Relaxed structures: Ccce AuSn4(001) on Pmc21 ScAlN2(100) [wurtzite (11-20)]

3 cells of AuSn4(001) on 4 of ScAlN2(100), with [3-10] along [01-2]; the film is strained by +0.7% and +0.2% in the plane and −0.4% along its normal. The learned potential PET-MAD placed the film on the substrate, for up to three pairs of terminations. DFT then relaxed up to 6 Å on each side of the interface, with the rest of the substrate held and the rest of the film rigid, and the same atoms of each slab alone.

The interface (48 Al, 12 Au, 96 N, 48 Sc and 48 Sn atoms), relaxed in r2SCAN+rVV10:
252
Lattice="9.8678 5.9155 0 -9.8678 5.9155 0 0 0 46.08" pbc="T T F"
N -3.016 2.082 7.07
N 1.918 2.082 7.07
N -5.483 3.836 7.07
N -0.549 3.836 7.07
N 4.385 3.836 7.07
N -3.016 7.997 7.07
N 1.918 7.997 7.07
N -0.549 9.751 7.07
Al 0.166 2.229 7.379
Al -2.301 3.689 7.379
Al 2.633 3.689 7.379
Al -4.768 8.144 7.379
Al 0.166 8.144 7.379
Al 5.1 8.144 7.379
Al -2.301 9.604 7.379
Al 2.633 9.604 7.379
Sc -4.945 4.914 8.689
Sc -0.011 4.914 8.689
Sc 4.923 4.914 8.689
Sc -7.413 6.919 8.687
Sc -2.479 6.919 8.687
Sc 2.455 6.919 8.687
Sc 7.389 6.919 8.687
Sc -0.011 10.83 8.689
N -0.335 1.103 8.774
N -7.736 4.816 8.774
N -2.802 4.816 8.774
N 2.132 4.816 8.774
N 7.066 4.816 8.774
N -5.269 7.018 8.774
N -0.335 7.018 8.774
N 4.599 7.018 8.774
Al 0.088 2.025 10.429
N -2.963 2.114 10.377
N 1.971 2.114 10.377
N -5.431 3.802 10.376
N -0.497 3.802 10.376
N 4.437 3.802 10.376
Al -2.38 3.891 10.428
Al 2.554 3.891 10.428
Al -4.846 7.941 10.429
Al 0.088 7.941 10.429
Al 5.022 7.941 10.429
N -2.963 8.029 10.377
N 1.971 8.029 10.377
N -0.497 9.718 10.376
Al -2.38 9.806 10.428
Al 2.554 9.806 10.428
N -0.308 1.085 12.056
N -7.709 4.83 12.056
N -2.775 4.83 12.056
N 2.159 4.83 12.056
N 7.093 4.83 12.056
Sc -4.937 4.878 12.056
Sc -0.003 4.878 12.056
Sc 4.931 4.878 12.056
Sc -7.404 6.953 12.056
N -5.242 7.001 12.056
Sc -2.47 6.953 12.056
N -0.308 7.001 12.056
Sc 2.464 6.953 12.056
N 4.626 7.001 12.056
Sc 7.398 6.953 12.056
Sc -0.003 10.793 12.056
Al 0.092 2.013 13.717
N -2.964 2.132 13.717
N 1.97 2.132 13.717
N -5.431 3.784 13.717
N -0.497 3.784 13.717
N 4.437 3.784 13.717
Al -2.375 3.903 13.717
Al 2.559 3.903 13.717
Al -4.842 7.928 13.717
Al 0.092 7.928 13.717
Al 5.026 7.928 13.717
N -2.964 8.047 13.717
N 1.97 8.047 13.717
N -0.497 9.7 13.717
Al -2.375 9.818 13.717
Al 2.559 9.818 13.717
N -0.308 1.085 15.378
N -7.709 4.83 15.378
N -2.775 4.83 15.378
N 2.159 4.83 15.378
N 7.093 4.83 15.378
Sc -4.937 4.878 15.378
Sc -0.003 4.878 15.378
Sc 4.931 4.878 15.378
Sc -7.404 6.953 15.378
N -5.242 7.001 15.378
Sc -2.47 6.953 15.378
N -0.308 7.001 15.378
Sc 2.464 6.953 15.378
N 4.626 7.001 15.378
Sc 7.398 6.953 15.378
Sc -0.003 10.793 15.378
Al 0.092 2.013 17.038
N -2.964 2.132 17.038
N 1.97 2.132 17.038
N -5.431 3.784 17.038
N -0.497 3.784 17.038
N 4.437 3.784 17.038
Al -2.375 3.903 17.038
Al 2.559 3.903 17.038
Al -4.842 7.928 17.038
Al 0.092 7.928 17.038
Al 5.026 7.928 17.038
N -2.964 8.047 17.038
N 1.97 8.047 17.038
N -0.497 9.7 17.038
Al -2.375 9.818 17.038
Al 2.559 9.818 17.038
N -0.308 1.085 18.699
N -7.709 4.83 18.699
N -2.775 4.83 18.699
N 2.159 4.83 18.699
N 7.093 4.83 18.699
Sc -4.937 4.878 18.699
Sc -0.003 4.878 18.699
Sc 4.931 4.878 18.699
Sc -7.404 6.953 18.699
N -5.242 7.001 18.699
Sc -2.47 6.953 18.699
N -0.308 7.001 18.699
Sc 2.464 6.953 18.699
N 4.626 7.001 18.699
Sc 7.398 6.953 18.699
Sc -0.003 10.793 18.699
Al 0.092 2.013 20.36
N -2.964 2.132 20.36
N 1.97 2.132 20.36
N -5.431 3.784 20.36
N -0.497 3.784 20.36
N 4.437 3.784 20.36
Al -2.375 3.903 20.36
Al 2.559 3.903 20.36
Al -4.842 7.928 20.36
Al 0.092 7.928 20.36
Al 5.026 7.928 20.36
N -2.964 8.047 20.36
N 1.97 8.047 20.36
N -0.497 9.7 20.36
Al -2.375 9.818 20.36
Al 2.559 9.818 20.36
N -0.316 1.07 22.017
N -7.697 4.846 21.966
N -2.802 4.812 21.97
N 2.135 4.816 22.039
Sc -4.962 4.895 22.019
Sc -0.022 4.872 22.043
N 7.049 4.859 21.981
Sc -2.487 6.939 22.004
N -5.255 7.021 21.988
N -0.338 7.003 21.953
Sc 2.429 6.953 22.031
N 4.585 6.99 21.998
Sc 7.375 6.951 22.046
Sc 0.016 10.8 22.033
Sc 4.878 4.871 22.055
Sc -7.414 6.963 22.063
Al -2.412 3.852 23.573
Al -4.825 7.944 23.627
Al 4.927 7.91 23.649
Al 0.013 7.976 23.564
N -2.947 8.118 23.628
Al -2.408 9.894 23.628
Al 2.579 9.854 23.627
Al 0.086 1.954 23.688
N -0.524 3.712 23.678
N -5.408 3.789 23.703
Al 2.472 3.868 23.703
N 1.909 8.086 23.68
N -3.049 2.082 23.774
N 1.959 2.081 23.813
N 4.365 3.793 23.772
N -0.531 9.773 23.758
N -7.746 5.03 25.048
N -0.325 6.861 25.044
N 6.816 4.934 25.149
N -2.652 4.978 25.078
N -5.086 6.838 25.118
N -0.536 0.957 25.221
N 4.348 6.921 25.182
Sc -4.723 4.873 25.33
N 2.072 4.876 25.304
Sc -2.474 7.032 25.275
Sc -0.507 4.865 25.374
Sc -7.137 6.889 25.426
Sc 1.92 6.94 25.376
Sc 0.17 10.797 25.413
Sc 4.65 4.904 25.459
Sc 7.223 6.931 25.457
Sn -0.004 1.838 27.122
Sn -2.397 10.056 27.095
Sn 4.345 7.676 27.198
Sn 1.626 4.297 27.33
Sn -5.778 4.634 28.088
Sn -3.139 7.299 28.12
Au -7.835 6.409 28.285
Au -0.559 5.821 28.456
Au 5.881 5.827 28.488
Sn 1.682 7.498 28.85
Sn 0.249 10.261 28.996
Sn -2.939 4.364 29.266
Sn -1.867 1.52 29.384
Sn 3.673 4.393 29.357
Sn -5.57 7.466 29.702
Sn -2.862 10.104 30.585
Sn 0.355 4.284 30.651
Sn 4.837 7.15 30.733
Sn -1.742 7.328 30.702
Sn 1.299 1.509 30.789
Sn -6.071 3.905 30.816
Au 9.175 5.646 31.612
Au -3.906 5.68 31.615
Au 2.583 5.683 31.611
Sn -1.762 4.137 32.727
Sn 4.816 4.137 32.727
Sn -6.138 7.228 32.718
Sn 0.44 7.228 32.718
Sn 7.019 7.228 32.718
Sn 1.527 10.053 32.727
Sn 0.442 1.313 33.832
Sn -5.046 4.136 33.832
Sn 1.532 4.136 33.832
Sn -2.847 7.228 33.832
Sn 3.731 7.228 33.832
Sn -1.757 10.051 33.832
Au -7.24 5.682 34.888
Au -0.662 5.682 34.888
Au 5.917 5.682 34.888
Sn -1.845 1.352 35.884
Sn -2.769 4.102 35.904
Sn 3.809 4.102 35.904
Sn -5.134 7.268 35.884
Sn 1.444 7.268 35.884
Sn 0.52 10.018 35.904
Sn 1.578 1.327 37.157
Sn -6.214 4.142 37.172
Sn 0.365 4.142 37.172
Sn -1.711 7.243 37.157
Sn 4.868 7.242 37.157
Sn -2.924 10.058 37.172
Au -3.961 5.696 37.85
Au 2.617 5.696 37.85
Au 9.196 5.696 37.85
Sn -1.946 4.288 39.05
Sn 4.633 4.288 39.05
Sn -5.979 7.11 39.032
Sn 0.599 7.11 39.032
Sn 7.178 7.11 39.032
Sn 1.343 10.204 39.05

The strained slab of Ccce AuSn4(001) alone (12 Au and 48 Sn atoms), relaxed in r2SCAN+rVV10:
60
Lattice="9.8678 5.9155 0 -9.8678 5.9155 0 0 0 25.6" pbc="T T F"
Sn 1.407 4.786 6.922
Sn -2.966 6.766 6.925
Sn -5.313 4.455 7.024
Sn 3.757 7.101 7.024
Sn 0.767 1.726 7.295
Sn -2.326 9.827 7.295
Au 5.773 5.74 8.294
Au -7.33 5.816 8.294
Au -0.777 5.778 8.254
Sn -1.769 1.325 8.867
Sn 0.213 10.23 8.866
Sn -3.062 4.175 9.028
Sn 3.486 4.25 8.984
Sn -5.043 7.306 8.986
Sn 1.507 7.381 9.026
Sn -6.163 4.206 10.231
Sn 0.416 4.215 10.208
Sn -1.968 7.341 10.21
Sn 4.611 7.351 10.231
Sn 1.357 1.461 10.335
Sn 6.957 4.178 10.334
Au 9.093 5.774 11.198
Au -4.061 5.764 11.295
Au 2.515 5.787 11.294
Sn -1.873 4.232 12.319
Sn 4.705 4.232 12.319
Sn -6.249 7.323 12.31
Sn 0.329 7.323 12.31
Sn 6.908 7.323 12.31
Sn 1.416 10.148 12.319
Sn 0.331 1.408 13.424
Sn -5.157 4.231 13.424
Sn 1.421 4.231 13.424
Sn -2.958 7.323 13.424
Sn 3.62 7.323 13.424
Sn -1.868 10.146 13.424
Au -7.351 5.777 14.48
Au -0.773 5.777 14.48
Au 5.806 5.777 14.48
Sn -1.956 1.447 15.477
Sn -2.88 4.197 15.496
Sn 3.698 4.197 15.496
Sn -5.245 7.363 15.477
Sn 1.333 7.363 15.477
Sn 0.409 10.113 15.496
Sn 1.467 1.422 16.749
Sn -1.822 7.338 16.749
Sn 4.757 7.338 16.749
Sn -6.325 4.237 16.764
Sn 0.254 4.237 16.764
Sn 6.832 4.237 16.764
Au -4.072 5.791 17.443
Au 2.506 5.791 17.443
Au 9.085 5.791 17.443
Sn -2.057 4.383 18.642
Sn 4.522 4.383 18.642
Sn -6.09 7.205 18.624
Sn 0.488 7.205 18.624
Sn 7.067 7.205 18.624
Sn 1.232 10.299 18.642

The interface (48 Al, 12 Au, 96 N, 48 Sc and 48 Sn atoms), relaxed in r2SCAN+rVV10:
252
Lattice="9.8678 5.9155 0 -9.8678 5.9155 0 0 0 46.08" pbc="T T F"
Sc -4.967 4.91 7.055
Sc -0.033 4.91 7.055
Sc 4.901 4.91 7.055
Sc -7.434 6.927 7.053
Sc -2.5 6.927 7.053
Sc 2.434 6.927 7.053
Sc 7.368 6.927 7.053
Sc -0.033 10.825 7.055
N -0.392 0.983 7.189
N -7.79 4.938 7.189
N -2.856 4.938 7.189
N 2.078 4.938 7.189
N 7.012 4.938 7.189
N -5.326 6.899 7.189
N -0.392 6.899 7.189
N 4.542 6.899 7.189
Al 0.052 1.985 8.733
N -2.982 2.125 8.691
N 1.952 2.125 8.691
N -5.446 3.794 8.691
N -0.512 3.794 8.691
N 4.422 3.794 8.691
Al -2.413 3.933 8.732
Al 2.521 3.933 8.732
Al -4.882 7.901 8.733
Al 0.052 7.901 8.733
Al 4.986 7.901 8.733
N -2.982 8.04 8.691
N 1.952 8.04 8.691
N -0.512 9.71 8.691
Al -2.413 9.849 8.732
Al 2.521 9.849 8.732
N -0.313 1.086 10.419
N -7.714 4.832 10.42
N -2.78 4.832 10.42
N 2.154 4.832 10.42
N 7.088 4.832 10.42
Sc -4.944 4.878 10.396
Sc -0.01 4.878 10.396
Sc 4.924 4.878 10.396
Sc -7.414 6.955 10.394
N -5.247 7.002 10.419
Sc -2.48 6.955 10.394
N -0.313 7.002 10.419
Sc 2.454 6.955 10.394
N 4.621 7.002 10.419
Sc 7.388 6.955 10.394
Sc -0.01 10.793 10.396
Al 0.092 2.013 12.057
N -2.964 2.132 12.057
N 1.97 2.132 12.057
N -5.431 3.784 12.057
N -0.497 3.784 12.057
N 4.437 3.784 12.057
Al -2.375 3.903 12.057
Al 2.559 3.903 12.057
Al -4.842 7.928 12.057
Al 0.092 7.928 12.057
Al 5.026 7.928 12.057
N -2.964 8.047 12.057
N 1.97 8.047 12.057
N -0.497 9.7 12.057
Al -2.375 9.818 12.057
Al 2.559 9.818 12.057
N -0.308 1.085 13.718
N -7.709 4.83 13.718
N -2.775 4.83 13.718
N 2.159 4.83 13.718
N 7.093 4.83 13.718
Sc -4.937 4.878 13.718
Sc -0.003 4.878 13.718
Sc 4.931 4.878 13.718
Sc -7.404 6.953 13.718
N -5.242 7.001 13.718
Sc -2.47 6.953 13.718
N -0.308 7.001 13.718
Sc 2.464 6.953 13.718
N 4.626 7.001 13.718
Sc 7.398 6.953 13.718
Sc -0.003 10.793 13.718
Al 0.092 2.013 15.379
N -2.964 2.132 15.379
N 1.97 2.132 15.379
N -5.431 3.784 15.379
N -0.497 3.784 15.379
N 4.437 3.784 15.379
Al -2.375 3.903 15.379
Al 2.559 3.903 15.379
Al -4.842 7.928 15.379
Al 0.092 7.928 15.379
Al 5.026 7.928 15.379
N -2.964 8.047 15.379
N 1.97 8.047 15.379
N -0.497 9.7 15.379
Al -2.375 9.818 15.379
Al 2.559 9.818 15.379
N -0.308 1.085 17.04
N -7.709 4.83 17.04
N -2.775 4.83 17.04
N 2.159 4.83 17.04
N 7.093 4.83 17.04
Sc -4.937 4.878 17.04
Sc -0.003 4.878 17.04
Sc 4.931 4.878 17.04
Sc -7.404 6.953 17.04
N -5.242 7.001 17.04
Sc -2.47 6.953 17.04
N -0.308 7.001 17.04
Sc 2.464 6.953 17.04
N 4.626 7.001 17.04
Sc 7.398 6.953 17.04
Sc -0.003 10.793 17.04
Al 0.092 2.013 18.701
N -2.964 2.132 18.701
N 1.97 2.132 18.701
N -5.431 3.784 18.701
N -0.497 3.784 18.701
N 4.437 3.784 18.701
Al -2.375 3.903 18.701
Al 2.559 3.903 18.701
Al -4.842 7.928 18.701
Al 0.092 7.928 18.701
Al 5.026 7.928 18.701
N -2.964 8.047 18.701
N 1.97 8.047 18.701
N -0.497 9.7 18.701
Al -2.375 9.818 18.701
Al 2.559 9.818 18.701
N -0.308 1.085 20.362
N -7.709 4.83 20.362
N -2.775 4.83 20.362
N 2.159 4.83 20.362
N 7.093 4.83 20.362
Sc -4.937 4.878 20.362
Sc -0.003 4.878 20.362
Sc 4.931 4.878 20.362
Sc -7.404 6.953 20.362
N -5.242 7.001 20.362
Sc -2.47 6.953 20.362
N -0.308 7.001 20.362
Sc 2.464 6.953 20.362
N 4.626 7.001 20.362
Sc 7.398 6.953 20.362
Sc -0.003 10.793 20.362
Al 0.095 2.019 22.002
N -5.406 3.791 22.027
N -0.494 3.788 22.025
Al -2.378 3.89 21.992
Al 2.544 3.894 22.006
Al 0.086 7.942 21.996
Al 5.029 7.932 21.98
Al -4.836 7.951 22.007
N -2.952 8.033 22.045
N 1.968 8.047 22.004
N -0.494 9.728 22.047
Al -2.373 9.806 22.002
Al 2.58 9.807 21.989
N -2.95 2.099 22.053
N 1.977 2.11 22.052
N 4.435 3.813 22.052
N -2.799 4.829 23.619
N 2.082 4.809 23.65
N -7.684 4.861 23.61
N -0.339 7.024 23.633
N 4.585 6.973 23.598
N -0.313 1.052 23.66
N 7.072 4.819 23.674
Sc -4.957 4.938 23.708
Sc -0.083 4.891 23.732
Sc 4.913 4.895 23.735
Sc -7.391 6.944 23.737
Sc 2.412 6.936 23.688
Sc 7.406 6.902 23.716
N -5.269 7.057 23.661
Sc 0.06 10.798 23.708
Sc -2.497 6.947 23.768
Al 4.963 8.102 25.009
Al -2.405 3.798 25.143
Al -2.3 9.649 25.111
Al 0.115 2.106 25.151
Al 2.484 3.838 25.164
Al -4.838 8.031 25.234
Al 0.179 7.986 25.18
N 1.995 8.077 25.247
Al 2.64 9.764 25.187
N -3.103 2.054 25.35
N -0.595 3.722 25.294
N -5.424 3.856 25.322
N 1.908 2.121 25.429
N 4.32 3.85 25.404
N -3.046 8.067 25.379
N -0.51 9.716 25.395
Sn 0.691 10.603 27.099
Sn -6.753 7.072 27.191
Sn -0.353 6.623 27.451
Sn 6.831 7.729 27.529
Sn 4.069 4.013 27.622
Sn -2.696 4.801 27.632
Au 2.019 5.636 28.424
Au 8.72 6.056 28.466
Au -4.624 5.984 29.032
Sn 4.231 7.295 29.104
Sn 6.499 4.467 29.218
Sn 1.144 1.494 29.322
Sn -0.275 4.247 29.418
Sn -6.814 4.255 29.468
Sn -2.267 7.566 29.516
Sn 0.947 7.394 30.441
Sn -0.116 10.232 30.497
Sn -2.276 1.43 30.733
Sn -3.298 4.171 30.75
Sn 3.1 4.414 30.767
Sn -5.809 7.597 30.817
Au 5.337 5.896 31.461
Au -1.199 5.913 31.634
Au -7.897 5.849 31.657
Sn -0.151 1.519 32.712
Sn -5.642 4.344 32.721
Sn 0.936 4.344 32.721
Sn -3.44 7.435 32.712
Sn 3.139 7.434 32.712
Sn -2.353 10.259 32.721
Sn -2.348 4.343 33.826
Sn 4.23 4.343 33.826
Sn -6.727 7.435 33.826
Sn -0.149 7.435 33.826
Sn 6.43 7.435 33.826
Sn 0.941 10.258 33.826
Au -4.542 5.889 34.882
Au 2.037 5.889 34.882
Au 8.615 5.889 34.882
Sn 0.853 1.559 35.878
Sn -6.65 4.309 35.898
Sn -0.071 4.309 35.898
Sn 6.507 4.309 35.898
Sn -2.436 7.474 35.878
Sn 4.142 7.474 35.878
Sn -2.302 1.534 37.151
Sn -3.515 4.349 37.165
Sn 3.063 4.349 37.165
Sn -5.591 7.449 37.151
Sn 0.988 7.449 37.151
Sn -0.226 10.264 37.165
Au -7.841 5.903 37.844
Au -1.263 5.903 37.844
Au 5.316 5.903 37.844
Sn 0.008 1.401 39.026
Sn -5.826 4.495 39.044
Sn 0.752 4.495 39.044
Sn 7.331 4.495 39.044
Sn -3.281 7.317 39.026
Sn 3.297 7.317 39.026
